Relaxed structures from a DFT study of Cr on Ir's site at the 1/2⟨110⟩ edge dislocation in Ir (Fm-3m)

They can include metastable forms and reference structures, such as a clean host or a free molecule. Learned potentials proposed many of the starting structures, and made any amorphous part.

The defect in the dipole's cell (CrIr743), relaxed in PBEsol with the first 502 atoms held:
744
Lattice="42.242 0 0 0.0701 26.5451 2.3458 0 0 9.383" pbc="T T T"
Ir 19.674 1.133 0.743
Ir 16.853 1.278 0.72
Ir 14.026 1.4 0.69
Ir 28.224 7.383 0.734
Ir 30.926 7.353 0.733
Ir 33.63 7.372 0.733
Ir 36.332 7.435 0.734
Ir 25.526 7.457 0.736
Ir 39.026 7.532 0.736
Ir 22.84 7.565 0.741
Ir 41.702 7.654 0.747
Ir 30.897 0.72 0.81
Ir 33.708 0.748 0.805
Ir 28.086 0.762 0.802
Ir 36.507 0.834 0.788
Ir 25.286 0.861 0.784
Ir 22.484 0.992 0.763
Ir 39.303 0.955 0.769
Ir 42.103 1.085 0.75
Ir 20.177 7.7 0.76
Ir 2.107 7.796 0.775
Ir 17.555 7.863 0.803
Ir 4.707 7.96 0.83
Ir 7.276 8.044 0.896
Ir 9.841 8.022 0.949
Ir 12.414 8.031 0.931
Ir 14.977 8.009 0.867
Ir 6.8 3.602 1.431
Ir 9.733 3.622 1.377
Ir 12.665 3.618 1.392
Ir 26.747 3.003 1.547
Ir 23.969 3.109 1.533
Ir 37.836 3.08 1.538
Ir 21.181 3.238 1.515
Ir 40.616 3.198 1.523
Ir 1.162 3.329 1.503
Ir 18.383 3.382 1.49
Ir 3.962 3.468 1.474
Ir 15.565 3.534 1.456
Ir 26.924 9.634 1.507
Ir 29.598 9.582 1.502
Ir 32.273 9.576 1.502
Ir 34.949 9.616 1.505
Ir 24.257 9.728 1.515
Ir 37.622 9.698 1.511
Ir 40.283 9.813 1.522
Ir 0.686 9.95 1.541
Ir 21.604 9.854 1.529
Ir 32.251 16.246 1.454
Ir 27.051 16.293 1.478
Ir 29.657 16.252 1.456
Ir 34.857 16.272 1.474
Ir 24.436 16.409 1.514
Ir 37.472 16.372 1.509
Ir 21.813 16.566 1.547
Ir 29.52 2.937 1.554
Ir 32.292 2.931 1.555
Ir 35.063 2.984 1.55
Ir 18.97 10.005 1.554
Ir 13.737 10.248 1.623
Ir 16.351 10.158 1.589
Ir 19.172 16.71 1.567
Ir 8.284 5.759 2.011
Ir 11.192 5.761 1.983
Ir 14.15 5.728 2.069
Ir 30.959 18.503 2.138
Ir 17.116 5.632 2.23
Ir 5.264 5.703 2.182
Ir 25.824 18.547 2.247
Ir 28.391 18.484 2.179
Ir 33.528 18.474 2.174
Ir 36.094 18.517 2.24
Ir 30.916 5.138 2.314
Ir 25.435 5.249 2.306
Ir 28.178 5.171 2.312
Ir 33.652 5.159 2.313
Ir 36.393 5.227 2.308
Ir 39.138 5.327 2.3
Ir 22.684 5.359 2.296
Ir 41.892 5.447 2.288
Ir 19.923 5.49 2.277
Ir 2.424 5.579 2.26
Ir 28.289 11.823 2.272
Ir 30.942 11.795 2.265
Ir 33.597 11.81 2.27
Ir 25.635 11.898 2.285
Ir 36.253 11.873 2.282
Ir 22.99 12.017 2.301
Ir 38.904 11.98 2.296
Ir 20.355 12.164 2.323
Ir 23.235 18.714 2.306
Ir 20.597 18.867 2.339
Ir 21.048 25.434 2.341
Ir 18.241 25.573 2.321
Ir 17.726 12.317 2.352
Ir 29.523 25.076 2.418
Ir 32.396 25.071 2.42
Ir 35.229 25.132 2.395
Ir 26.69 25.154 2.39
Ir 23.864 25.29 2.364
Ir 38.052 25.254 2.368
Ir 29.635 14.025 3.025
Ir 32.262 14.019 3.023
Ir 27.004 14.073 3.048
Ir 34.894 14.053 3.044
Ir 26.686 0.806 3.139
Ir 35.109 0.785 3.143
Ir 23.885 0.924 3.119
Ir 37.904 0.892 3.124
Ir 40.702 1.019 3.105
Ir 21.08 1.062 3.099
Ir 18.266 1.205 3.077
Ir 15.44 1.345 3.052
Ir 26.874 7.415 3.08
Ir 29.575 7.362 3.079
Ir 32.278 7.357 3.079
Ir 34.981 7.399 3.079
Ir 24.181 7.507 3.083
Ir 37.68 7.48 3.08
Ir 21.505 7.63 3.094
Ir 40.367 7.59 3.086
Ir 0.788 7.722 3.104
Ir 18.86 7.777 3.123
Ir 3.413 7.877 3.145
Ir 37.529 14.145 3.074
Ir 24.372 14.179 3.08
Ir 21.742 14.33 3.109
Ir 19.109 14.479 3.132
Ir 19.435 21.139 3.143
Ir 29.49 0.733 3.153
Ir 32.305 0.725 3.155
Ir 16.264 7.949 3.179
Ir 5.994 8.019 3.209
Ir 13.695 8.034 3.247
Ir 36.879 20.834 3.233
Ir 25.017 20.865 3.222
Ir 22.2 21.005 3.166
Ir 8.557 8.041 3.273
Ir 11.129 8.018 3.297
Ir 28.017 20.781 3.396
Ir 33.872 20.767 3.407
Ir 30.95 20.757 3.455
Ir 8.262 3.624 3.741
Ir 11.193 3.619 3.722
Ir 19.783 3.308 3.849
Ir 2.56 3.398 3.836
Ir 5.374 3.54 3.803
Ir 16.979 3.456 3.82
Ir 14.134 3.597 3.773
Ir 28.261 9.602 3.85
Ir 30.936 9.573 3.847
Ir 33.611 9.59 3.849
Ir 30.954 16.247 3.798
Ir 25.744 16.341 3.842
Ir 28.356 16.264 3.81
Ir 33.552 16.252 3.807
Ir 36.164 16.313 3.837
Ir 30.906 2.926 3.9
Ir 28.134 2.964 3.897
Ir 33.677 2.951 3.899
Ir 36.449 3.028 3.89
Ir 25.36 3.052 3.886
Ir 39.225 3.137 3.877
Ir 22.576 3.172 3.871
Ir 42.009 3.262 3.859
Ir 25.59 9.676 3.856
Ir 36.286 9.652 3.853
Ir 22.928 9.787 3.867
Ir 38.954 9.752 3.861
Ir 20.285 9.927 3.886
Ir 41.608 9.879 3.876
Ir 17.659 10.085 3.916
Ir 38.783 16.446 3.872
Ir 23.126 16.487 3.878
Ir 20.495 16.641 3.904
Ir 17.845 16.773 3.92
Ir 20.944 23.258 3.926
Ir 18.154 23.39 3.906
Ir 15.043 10.213 3.953
Ir 35.338 22.936 3.996
Ir 26.57 22.961 3.989
Ir 23.743 23.113 3.952
Ir 38.165 23.075 3.957
Ir 29.488 22.9 4.053
Ir 32.415 22.896 4.056
Ir 9.744 5.763 4.33
Ir 6.777 5.737 4.43
Ir 12.648 5.752 4.35
Ir 15.676 5.691 4.517
Ir 29.673 18.494 4.498
Ir 32.246 18.492 4.493
Ir 24.061 5.301 4.647
Ir 37.765 5.274 4.65
Ir 21.305 5.423 4.634
Ir 40.514 5.385 4.641
Ir 1.031 5.513 4.623
Ir 3.833 5.646 4.58
Ir 18.526 5.561 4.604
Ir 29.616 11.803 4.613
Ir 32.269 11.797 4.612
Ir 34.925 11.836 4.621
Ir 26.962 11.855 4.624
Ir 37.58 11.921 4.634
Ir 24.311 11.953 4.638
Ir 27.109 18.498 4.558
Ir 34.81 18.48 4.551
Ir 24.535 18.626 4.624
Ir 37.382 18.587 4.618
Ir 29.547 5.148 4.66
Ir 32.284 5.142 4.66
Ir 26.807 5.205 4.655
Ir 35.022 5.188 4.657
Ir 40.225 12.045 4.651
Ir 21.671 12.089 4.657
Ir 19.04 12.241 4.683
Ir 16.41 12.382 4.713
Ir 21.922 18.794 4.672
Ir 19.265 18.933 4.693
Ir 25.277 25.217 4.721
Ir 36.641 25.188 4.726
Ir 39.46 25.323 4.703
Ir 22.454 25.363 4.698
Ir 19.644 25.504 4.677
Ir 16.84 25.638 4.656
Ir 28.104 25.104 4.752
Ir 30.959 25.069 4.769
Ir 33.817 25.09 4.755
Ir 19.675 1.132 5.434
Ir 42.103 1.085 5.442
Ir 16.853 1.279 5.411
Ir 14.027 1.4 5.381
Ir 28.224 7.383 5.425
Ir 30.926 7.353 5.424
Ir 33.63 7.372 5.425
Ir 36.332 7.435 5.425
Ir 25.526 7.457 5.427
Ir 39.026 7.532 5.428
Ir 22.84 7.565 5.433
Ir 41.702 7.653 5.439
Ir 28.32 14.043 5.38
Ir 30.949 14.017 5.367
Ir 33.577 14.03 5.377
Ir 25.687 14.118 5.41
Ir 36.212 14.091 5.404
Ir 38.845 14.211 5.434
Ir 23.057 14.252 5.441
Ir 30.897 0.719 5.501
Ir 33.708 0.748 5.496
Ir 28.086 0.762 5.494
Ir 36.507 0.834 5.479
Ir 25.286 0.861 5.475
Ir 22.484 0.992 5.455
Ir 39.303 0.955 5.46
Ir 20.177 7.7 5.451
Ir 2.107 7.796 5.467
Ir 17.555 7.863 5.494
Ir 4.706 7.96 5.521
Ir 20.427 14.406 5.467
Ir 17.789 14.546 5.487
Ir 23.603 20.935 5.532
Ir 38.296 20.897 5.538
Ir 20.814 21.075 5.497
Ir 18.057 21.2 5.483
Ir 7.276 8.044 5.588
Ir 9.841 8.022 5.641
Ir 12.414 8.031 5.622
Ir 14.977 8.009 5.559
Ir 26.485 20.814 5.643
Ir 35.393 20.793 5.664
Ir 29.5 20.763 5.789
Ir 32.4 20.757 5.793
Ir 15.564 3.534 6.148
Ir 6.8 3.602 6.122
Ir 9.733 3.622 6.068
Ir 12.665 3.618 6.084
Ir 32.252 16.246 6.146
Ir 29.657 16.252 6.147
Ir 29.52 2.937 6.245
Ir 32.292 2.931 6.246
Ir 26.747 3.003 6.238
Ir 35.063 2.984 6.241
Ir 23.969 3.109 6.225
Ir 37.836 3.08 6.229
Ir 21.181 3.238 6.207
Ir 40.616 3.198 6.214
Ir 1.162 3.329 6.194
Ir 18.384 3.381 6.181
Ir 3.962 3.468 6.166
Ir 26.924 9.634 6.198
Ir 29.598 9.582 6.194
Ir 32.273 9.576 6.193
Ir 34.949 9.616 6.197
Ir 24.257 9.728 6.206
Ir 37.622 9.698 6.203
Ir 40.283 9.813 6.213
Ir 0.686 9.95 6.232
Ir 21.604 9.854 6.221
Ir 18.97 10.005 6.245
Ir 27.051 16.293 6.17
Ir 34.857 16.272 6.165
Ir 24.436 16.409 6.206
Ir 37.472 16.372 6.201
Ir 21.813 16.566 6.238
Ir 13.737 10.248 6.314
Ir 16.351 10.158 6.28
Ir 19.172 16.71 6.259
Ir 25.15 23.037 6.315
Ir 36.757 23.004 6.319
Ir 22.343 23.187 6.283
Ir 19.548 23.326 6.261
Ir 28.011 22.911 6.367
Ir 30.954 22.9 6.408
Ir 33.889 22.899 6.375
Ir 8.284 5.759 6.702
Ir 11.192 5.761 6.675
Ir 14.15 5.728 6.76
Ir 30.959 18.503 6.829
Ir 17.116 5.632 6.922
Ir 5.264 5.703 6.873
Ir 25.824 18.547 6.938
Ir 28.391 18.484 6.871
Ir 33.528 18.475 6.865
Ir 36.094 18.518 6.931
Ir 30.916 5.138 7.006
Ir 25.435 5.249 6.998
Ir 28.178 5.17 7.004
Ir 33.652 5.159 7.005
Ir 36.393 5.227 7
Ir 39.138 5.327 6.992
Ir 22.684 5.359 6.987
Ir 41.892 5.447 6.98
Ir 19.923 5.49 6.968
Ir 2.424 5.579 6.952
Ir 28.289 11.823 6.963
Ir 30.942 11.795 6.957
Ir 33.597 11.81 6.962
Ir 25.635 11.898 6.976
Ir 36.253 11.873 6.973
Ir 22.99 12.017 6.993
Ir 38.904 11.98 6.988
Ir 20.355 12.164 7.015
Ir 17.726 12.317 7.043
Ir 23.235 18.714 6.997
Ir 20.597 18.867 7.031
Ir 21.048 25.434 7.033
Ir 18.241 25.573 7.013
Ir 29.523 25.076 7.109
Ir 32.396 25.071 7.111
Ir 35.229 25.132 7.087
Ir 26.691 25.154 7.082
Ir 23.864 25.29 7.055
Ir 38.052 25.254 7.06
Ir 15.44 1.345 7.743
Ir 29.635 14.025 7.717
Ir 32.262 14.019 7.715
Ir 27.004 14.073 7.74
Ir 34.894 14.053 7.735
Ir 29.49 0.733 7.845
Ir 32.305 0.726 7.846
Ir 26.686 0.806 7.831
Ir 35.109 0.785 7.834
Ir 23.885 0.924 7.811
Ir 37.904 0.892 7.816
Ir 40.702 1.019 7.797
Ir 21.08 1.062 7.791
Ir 18.266 1.205 7.769
Ir 26.874 7.415 7.772
Ir 29.575 7.362 7.77
Ir 32.278 7.357 7.77
Ir 34.981 7.399 7.771
Ir 24.181 7.507 7.775
Ir 37.68 7.48 7.772
Ir 21.505 7.63 7.786
Ir 40.367 7.59 7.777
Ir 0.788 7.722 7.796
Ir 18.86 7.777 7.815
Ir 3.413 7.877 7.837
Ir 37.529 14.145 7.766
Ir 24.372 14.179 7.771
Ir 21.742 14.33 7.801
Ir 19.109 14.479 7.824
Ir 19.435 21.139 7.835
Ir 16.264 7.949 7.87
Ir 5.994 8.019 7.9
Ir 13.695 8.034 7.938
Ir 36.879 20.834 7.925
Ir 25.017 20.865 7.913
Ir 22.2 21.005 7.857
Ir 8.558 8.041 7.964
Ir 11.129 8.018 7.988
Ir 28.017 20.781 8.088
Ir 30.95 20.757 8.147
Ir 33.872 20.767 8.099
Ir 8.262 3.625 8.433
Ir 11.194 3.619 8.413
Ir 19.783 3.308 8.541
Ir 2.56 3.398 8.527
Ir 5.374 3.54 8.494
Ir 16.979 3.456 8.511
Ir 14.134 3.597 8.465
Ir 28.261 9.602 8.542
Ir 30.935 9.573 8.539
Ir 33.611 9.59 8.54
Ir 25.59 9.676 8.547
Ir 36.286 9.652 8.545
Ir 30.954 16.247 8.49
Ir 25.744 16.341 8.533
Ir 28.356 16.264 8.501
Ir 33.552 16.252 8.499
Ir 36.164 16.312 8.528
Ir 30.906 2.926 8.592
Ir 28.134 2.964 8.589
Ir 33.677 2.951 8.591
Ir 36.449 3.028 8.582
Ir 25.359 3.052 8.578
Ir 39.225 3.137 8.568
Ir 22.576 3.172 8.562
Ir 42.009 3.262 8.551
Ir 22.928 9.787 8.558
Ir 38.954 9.752 8.553
Ir 20.285 9.927 8.577
Ir 41.608 9.879 8.567
Ir 17.659 10.085 8.608
Ir 15.043 10.213 8.644
Ir 38.783 16.446 8.564
Ir 23.126 16.487 8.569
Ir 20.495 16.641 8.596
Ir 17.845 16.773 8.612
Ir 23.743 23.113 8.644
Ir 38.165 23.075 8.649
Ir 20.944 23.258 8.617
Ir 18.154 23.39 8.598
Ir 29.487 22.9 8.744
Ir 32.415 22.896 8.747
Ir 35.338 22.936 8.687
Ir 26.57 22.961 8.68
Ir 9.744 5.764 9.022
Ir 12.648 5.752 9.041
Ir 6.776 5.737 9.122
Ir 15.676 5.691 9.209
Ir 27.109 18.498 9.25
Ir 29.673 18.494 9.189
Ir 32.246 18.492 9.185
Ir 34.81 18.48 9.243
Ir 26.807 5.205 9.347
Ir 35.022 5.188 9.348
Ir 24.061 5.301 9.339
Ir 37.765 5.274 9.342
Ir 21.305 5.423 9.326
Ir 40.515 5.385 9.332
Ir 1.031 5.513 9.315
Ir 3.833 5.646 9.271
Ir 18.526 5.561 9.295
Ir 29.616 11.803 9.304
Ir 32.269 11.797 9.303
Ir 34.925 11.836 9.313
Ir 26.962 11.855 9.315
Ir 37.58 11.921 9.326
Ir 24.311 11.953 9.33
Ir 40.225 12.045 9.342
Ir 21.671 12.089 9.349
Ir 24.535 18.626 9.316
Ir 37.382 18.586 9.31
Ir 16.84 25.638 9.348
Ir 29.547 5.148 9.351
Ir 32.284 5.142 9.352
Ir 19.04 12.241 9.374
Ir 16.41 12.382 9.404
Ir 21.922 18.794 9.363
Ir 19.265 18.933 9.385
Ir 28.104 25.105 9.444
Ir 33.817 25.09 9.447
Ir 25.277 25.217 9.413
Ir 36.641 25.188 9.417
Ir 39.46 25.323 9.395
Ir 22.454 25.363 9.389
Ir 19.644 25.504 9.369
Ir 30.959 25.069 9.461
Ir 28.32 14.043 10.071
Ir 30.949 14.017 10.059
Ir 33.577 14.03 10.068
Ir 25.687 14.118 10.101
Ir 36.212 14.091 10.096
Ir 38.845 14.211 10.126
Ir 23.057 14.252 10.132
Ir 20.427 14.406 10.159
Ir 17.789 14.546 10.179
Ir 23.603 20.935 10.224
Ir 38.296 20.897 10.23
Ir 20.814 21.075 10.189
Ir 18.057 21.2 10.175
Ir 26.485 20.814 10.335
Ir 35.392 20.793 10.356
Ir 29.5 20.763 10.481
Ir 32.401 20.757 10.484
Ir 25.15 23.037 11.006
Ir 36.757 23.004 11.011
Ir 22.343 23.187 10.975
Ir 19.548 23.326 10.952
Ir 28.011 22.911 11.059
Ir 30.954 22.9 11.099
Ir 33.889 22.899 11.067
Ir 2.669 1.22 0.73
Ir 5.49 1.352 0.707
Ir 8.314 1.439 0.678
Ir 11.18 1.449 0.668
Ir 40.097 16.521 1.542
Ir 3.314 10.101 1.57
Ir 5.931 10.224 1.606
Ir 8.54 10.272 1.632
Ir 11.136 10.272 1.638
Ir 0.495 16.664 1.564
Ir 3.156 16.79 1.576
Ir 16.513 16.827 1.579
Ir 5.836 16.914 1.594
Ir 11.162 16.948 1.589
Ir 13.841 16.908 1.586
Ir 8.476 16.969 1.598
Ir 41.545 12.115 2.315
Ir 1.937 12.262 2.339
Ir 38.683 18.671 2.3
Ir 41.317 18.822 2.337
Ir 40.864 25.39 2.347
Ir 1.425 25.522 2.328
Ir 4.223 25.647 2.309
Ir 7.017 25.745 2.291
Ir 15.44 25.696 2.3
Ir 9.822 25.798 2.281
Ir 12.637 25.778 2.284
Ir 4.57 12.396 2.369
Ir 15.094 12.433 2.384
Ir 7.204 12.482 2.398
Ir 9.834 12.504 2.415
Ir 12.461 12.491 2.409
Ir 1.738 18.95 2.353
Ir 17.922 18.994 2.352
Ir 4.467 19.059 2.357
Cr 7.127 19.129 2.356
Ir 15.23 19.091 2.356
Ir 9.792 19.166 2.358
Ir 12.535 19.152 2.358
Ir 6.901 1.402 3.039
Ir 9.742 1.45 3.014
Ir 12.607 1.433 3.022
Ir 1.267 1.15 3.085
Ir 4.078 1.288 3.065
Ir 40.162 14.284 3.102
Ir 0.555 14.43 3.125
Ir 3.2 14.565 3.142
Ir 16.465 14.605 3.149
Ir 0.228 21.094 3.146
Ir 2.986 21.209 3.135
Ir 5.747 21.277 3.116
Ir 8.441 21.337 3.113
Ir 13.936 21.339 3.126
Ir 16.681 21.254 3.132
Ir 11.192 21.376 3.123
Ir 5.851 14.668 3.156
Ir 8.502 14.723 3.167
Ir 11.156 14.727 3.17
Ir 13.811 14.688 3.163
Ir 39.701 20.964 3.17
Ir 2.002 10.025 3.9
Ir 4.623 10.17 3.934
Ir 41.414 16.595 3.9
Ir 1.823 16.731 3.916
Ir 4.487 16.842 3.926
Ir 7.156 16.947 3.91
Ir 9.827 16.949 3.934
Ir 12.503 16.935 3.932
Ir 15.178 16.873 3.929
Ir 40.962 23.214 3.93
Ir 1.508 23.341 3.911
Ir 4.283 23.462 3.897
Ir 7.059 23.542 3.883
Ir 15.374 23.502 3.892
Ir 9.833 23.598 3.883
Ir 12.6 23.574 3.883
Ir 7.237 10.258 3.967
Ir 9.84 10.274 3.983
Ir 12.435 10.265 3.979
Ir 5.62 25.702 4.645
Ir 14.04 25.744 4.637
Ir 8.417 25.78 4.63
Ir 11.23 25.795 4.626
Ir 0.62 12.188 4.672
Ir 3.253 12.333 4.698
Ir 5.886 12.444 4.729
Ir 13.777 12.469 4.744
Ir 39.992 18.75 4.668
Ir 0.403 18.889 4.693
Ir 3.089 19.008 4.699
Ir 16.581 19.047 4.701
Ir 5.796 19.1 4.671
Ir 13.884 19.127 4.704
Ir 8.46 19.155 4.67
Ir 11.176 19.166 4.702
Ir 42.266 25.456 4.683
Ir 2.825 25.584 4.664
Ir 8.52 12.496 4.754
Ir 11.147 12.502 4.76
Ir 2.668 1.22 5.422
Ir 5.489 1.352 5.399
Ir 8.315 1.439 5.369
Ir 11.18 1.449 5.361
Ir 41.479 14.358 5.46
Ir 1.875 14.499 5.48
Ir 4.524 14.621 5.495
Ir 7.177 14.689 5.513
Ir 9.829 14.728 5.516
Ir 12.485 14.712 5.513
Ir 15.139 14.652 5.502
Ir 41.09 21.03 5.501
Ir 1.609 21.154 5.484
Ir 4.357 21.26 5.472
Ir 7.094 21.338 5.47
Ir 15.309 21.301 5.474
Ir 9.827 21.377 5.464
Ir 12.563 21.364 5.468
Ir 40.096 16.522 6.233
Ir 2.899 23.401 6.249
Ir 16.763 23.449 6.244
Ir 5.673 23.504 6.233
Ir 13.987 23.543 6.232
Ir 8.444 23.573 6.225
Ir 11.214 23.59 6.229
Ir 3.313 10.1 6.261
Ir 5.931 10.223 6.297
Ir 8.541 10.271 6.323
Ir 11.136 10.272 6.329
Ir 0.494 16.665 6.255
Ir 3.152 16.79 6.267
Ir 16.513 16.828 6.271
Ir 5.822 16.887 6.274
Ir 8.491 16.941 6.278
Ir 11.166 16.947 6.28
Ir 13.842 16.909 6.277
Ir 39.566 23.145 6.288
Ir 0.116 23.279 6.265
Ir 41.545 12.115 7.006
Ir 1.937 12.262 7.03
Ir 38.68 18.672 6.992
Ir 41.312 18.822 7.028
Ir 1.739 18.95 7.044
Ir 17.926 18.994 7.044
Ir 4.424 19.056 7.048
Ir 7.128 19.131 7.049
Ir 15.235 19.092 7.048
Ir 9.836 19.166 7.049
Ir 12.534 19.152 7.049
Ir 40.864 25.39 7.039
Ir 1.424 25.522 7.02
Ir 4.222 25.647 7.001
Ir 7.017 25.746 6.983
Ir 15.44 25.696 6.992
Ir 9.823 25.797 6.973
Ir 12.637 25.778 6.977
Ir 4.57 12.397 7.059
Ir 15.094 12.434 7.075
Ir 7.204 12.478 7.089
Ir 9.834 12.505 7.106
Ir 12.461 12.492 7.101
Ir 6.901 1.404 7.728
Ir 12.61 1.436 7.714
Ir 9.741 1.451 7.707
Ir 1.264 1.152 7.778
Ir 4.078 1.289 7.757
Ir 40.162 14.285 7.794
Ir 0.555 14.431 7.816
Ir 3.197 14.563 7.834
Ir 16.465 14.605 7.841
Ir 0.228 21.094 7.838
Ir 2.984 21.21 7.828
Ir 5.727 21.301 7.82
Ir 13.936 21.338 7.817
Ir 16.682 21.254 7.824
Ir 8.459 21.362 7.816
Ir 11.195 21.378 7.815
Ir 5.849 14.665 7.852
Ir 8.504 14.72 7.863
Ir 11.158 14.726 7.862
Ir 13.812 14.688 7.854
Ir 39.701 20.963 7.861
Ir 2.003 10.027 8.592
Ir 4.623 10.17 8.625
Ir 41.414 16.595 8.591
Ir 1.823 16.731 8.61
Ir 4.486 16.841 8.622
Ir 7.156 16.919 8.624
Ir 9.828 16.949 8.63
Ir 12.502 16.935 8.627
Ir 15.178 16.873 8.62
Ir 40.963 23.213 8.621
Ir 1.508 23.342 8.603
Ir 4.29 23.456 8.589
Ir 15.374 23.501 8.583
Ir 7.059 23.553 8.572
Ir 9.826 23.589 8.575
Ir 12.6 23.574 8.576
Ir 7.238 10.259 8.657
Ir 9.84 10.274 8.675
Ir 12.434 10.268 8.671
Ir 5.619 25.703 9.338
Ir 14.04 25.744 9.329
Ir 8.419 25.78 9.322
Ir 11.23 25.797 9.319
Ir 0.62 12.188 9.363
Ir 3.254 12.334 9.391
Ir 5.887 12.444 9.421
Ir 8.519 12.497 9.447
Ir 13.777 12.469 9.436
Ir 39.992 18.75 9.359
Ir 0.404 18.889 9.383
Ir 3.09 19.005 9.395
Ir 16.581 19.047 9.392
Ir 5.797 19.099 9.428
Ir 13.883 19.127 9.393
Ir 8.461 19.153 9.428
Ir 11.175 19.164 9.397
Ir 42.266 25.457 9.375
Ir 2.824 25.586 9.357
Ir 11.147 12.504 9.453
Ir 41.478 14.357 10.151
Ir 1.874 14.499 10.172
Ir 4.518 14.61 10.186
Ir 7.176 14.703 10.204
Ir 9.833 14.72 10.208
Ir 12.485 14.713 10.205
Ir 15.139 14.652 10.193
Ir 41.09 21.03 10.192
Ir 1.608 21.153 10.179
Ir 4.357 21.26 10.17
Ir 7.094 21.313 10.183
Ir 15.308 21.301 10.166
Ir 9.826 21.377 10.162
Ir 12.563 21.364 10.162
Ir 2.901 23.4 10.941
Ir 16.763 23.449 10.936
Ir 5.677 23.502 10.929
Ir 13.987 23.543 10.924
Ir 8.44 23.571 10.921
Ir 11.211 23.589 10.921
Ir 39.566 23.145 10.979
Ir 0.116 23.279 10.957
